Relaxed surfaces of NiPt (Fd-3m)

Miller indices refer to the conventional cell with roughly a = 7.5 Å. A slab's termination, or an adsorbate's site, needn't be the most stable one. Unless it was free, the lattice is the bulk crystal's, which may come from another functional.

A (111) slab (12 Ni and 12 Pt atoms, net moment 13.6 μB), relaxed in r2SCAN with the first 8 atoms held:
24
Lattice="5.3186 0 0 -2.6593 4.606 0 0 0 25.0765" pbc="T T F"
Pt 0 1.535 11.453
Pt 2.659 1.535 11.453
Ni -1.33 3.838 11.453
Pt 1.33 3.838 11.453
Ni 1.33 0.768 13.624
Pt 3.989 0.768 13.624
Ni 0 3.071 13.624
Ni 2.659 3.071 13.624
Pt 1.33 0.751 7.121
Pt -0.014 3.079 7.121
Pt 2.673 3.079 7.121
Ni 3.989 0.768 7.201
Ni -1.33 2.307 9.275
Pt 1.33 2.303 9.277
Ni -2.655 4.604 9.275
Ni -0.004 4.604 9.275
Pt -1.33 2.309 15.795
Ni 1.33 2.303 15.769
Pt -2.654 4.603 15.795
Pt -0.005 4.603 15.795
Ni 0.017 1.545 17.923
Ni 2.642 1.545 17.923
Ni 1.33 3.818 17.923
Pt -1.33 3.838 18.042

A (100) slab (12 Ni and 12 Pt atoms, net moment 13.7 μB), relaxed in r2SCAN:
24
Lattice="5.3186 0 0 0 5.3186 0 0 0 23.622" pbc="T T F"
Pt 0.051 2.659 7.124
Pt 2.608 2.659 7.124
Ni 0.15 0 7.254
Ni 2.509 0 7.254
Pt 3.989 1.335 8.957
Ni 1.33 1.362 9.019
Ni 1.33 3.956 9.019
Pt 3.989 3.984 8.957
Pt 0 0 10.857
Pt 2.66 0 10.857
Ni 2.671 2.659 10.883
Ni 5.307 2.659 10.883
Ni 3.989 1.341 12.739
Ni 3.989 3.978 12.739
Pt 1.33 1.33 12.765
Pt 1.33 3.989 12.765
Ni 2.692 0 14.603
Ni 5.286 0 14.603
Pt 2.665 2.659 14.665
Pt 5.313 2.659 14.665
Ni 1.33 1.18 16.367
Ni 1.33 4.139 16.367
Pt 3.989 1.278 16.498
Pt 3.989 4.04 16.498

A (331) slab (24 Ni and 24 Pt atoms, net moment 29.1 μB), relaxed in r2SCAN with the first 16 atoms held:
48
Lattice="5.3186 0 0 2.6593 11.5915 0 0 0 23.7106" pbc="T T F"
Ni 1.33 2.135 10.561
Pt 3.989 2.135 10.561
Pt 2.659 7.931 10.561
Pt 5.319 7.931 10.561
Ni 2.659 4.271 11.424
Ni 5.319 4.271 11.424
Pt 3.989 10.066 11.424
Ni 6.648 10.066 11.424
Pt 2.659 0.61 12.287
Pt 5.319 0.61 12.287
Ni 3.989 6.406 12.287
Pt 6.648 6.406 12.287
Ni 1.33 2.745 13.149
Pt 3.989 2.745 13.149
Ni 2.659 8.541 13.149
Ni 5.319 8.541 13.149
Pt 1.334 5.334 7.107
Pt 2.655 10.947 7.224
Pt 5.314 10.954 7.219
Ni 3.998 5.296 7.306
Pt 3.985 1.455 7.972
Ni 2.66 7.259 8.007
Ni 5.337 7.263 8.009
Ni 1.337 1.432 8.053
Pt 5.345 3.582 8.743
Pt 3.991 9.275 8.696
Pt 2.668 3.615 8.757
Ni 6.648 9.361 8.808
Pt 1.33 5.729 9.711
Ni 2.657 11.542 9.699
Ni 5.321 11.538 9.699
Ni 3.998 5.742 9.763
Pt 2.647 4.883 14.019
Pt 5.297 4.915 14.036
Pt 3.992 10.706 14.023
Ni 6.655 10.661 13.973
Ni 2.643 1.295 14.891
Ni 5.315 1.29 14.886
Ni 3.99 7.055 14.929
Pt 6.645 7.045 15.012
Ni 1.319 3.321 15.7
Pt 2.671 9.167 15.728
Pt 5.343 9.203 15.738
Pt 3.984 3.274 15.8
Ni 6.636 11.371 16.334
Ni 2.675 5.394 16.441
Ni 5.292 5.4 16.452
Pt 3.974 11.461 16.503

A (211) slab (28 Ni and 28 Pt atoms, net moment 33.2 μB), relaxed in r2SCAN with the first 20 atoms held:
56
Lattice="5.3186 0 0 0 13.0277 0 0 0 24.9673" pbc="T T F"
Ni 0 4.343 10.948
Ni 2.659 4.343 10.948
Pt 0 10.856 10.948
Pt 2.659 10.856 10.948
Pt 1.33 2.171 11.716
Ni 3.989 2.171 11.716
Ni 1.33 8.685 11.716
Pt 3.989 8.685 11.716
Ni 0 0 12.484
Ni 2.659 0 12.484
Pt 0 6.514 12.484
Pt 2.659 6.514 12.484
Pt 1.33 4.343 13.251
Ni 3.989 4.343 13.251
Ni 1.33 10.856 13.251
Pt 3.989 10.856 13.251
Pt 0 2.171 14.019
Pt 2.659 2.171 14.019
Ni 0 8.685 14.019
Ni 2.659 8.685 14.019
Pt 3.989 1.804 7.147
Ni 1.33 1.725 7.253
Pt 0.039 6.591 7.937
Pt 2.62 6.591 7.937
Ni 2.703 12.861 7.989
Ni 5.275 12.861 7.989
Pt 3.989 4.372 8.522
Pt 1.33 10.788 8.608
Ni 1.33 4.461 8.712
Ni 3.989 10.791 8.686
Pt 2.663 2.256 9.408
Pt 5.314 2.256 9.408
Ni 0.019 8.699 9.402
Ni 2.641 8.699 9.402
Pt 1.33 0.017 10.169
Ni 3.989 0.021 10.227
Pt 3.989 6.507 10.181
Ni 1.33 6.577 10.17
Ni 1.33 12.989 14.718
Pt 3.989 13.01 14.733
Pt 1.33 6.533 14.773
Ni 3.989 6.526 14.781
Ni 2.677 4.33 15.5
Ni 5.301 4.33 15.5
Pt 0.011 10.871 15.646
Pt 2.648 10.871 15.646
Ni 3.989 8.685 16.235
Ni 1.33 2.235 16.341
Pt 1.33 8.713 16.287
Pt 3.989 2.114 16.451
Ni 0.157 0.134 16.794
Ni 2.503 0.134 16.794
Pt 2.678 6.551 17.063
Pt 5.3 6.551 17.063
Ni 1.33 4.377 17.555
Pt 3.989 4.353 17.67
